Relaxed crystal structures

Li2UO4 (Pnma), relaxed in r2SCAN:
{"group": "Pnma", "cell": {"a": 10.513, "b": 6.061, "c": 5.11}, "sites": [["Li", "4a", 0, 0, 0], ["Li", "4c", 0.0746, 0.25, 0.4566], ["U", "4c", 0.262, 0.25, 0.0114], ["O", "4c", 0.1033, 0.25, 0.8212], ["O", "4c", 0.413, 0.25, 0.2201], ["O", "8d", 0.1636, 0.0142, 0.2653]]}

NaErGeO4 (Pnma), relaxed in r2SCAN:
{"group": "Pnma", "cell": {"a": 11.321, "b": 6.376, "c": 5.243}, "sites": [["Na", "4a", 0, 0, 0], ["Er", "4c", 0.2231, 0.25, 0.4955], ["Ge", "4c", 0.4026, 0.25, 0.0544], ["O", "4c", 0.0463, 0.25, 0.3261], ["O", "4c", 0.3893, 0.25, 0.7263], ["O", "8d", 0.1744, 0.5409, 0.709]]}
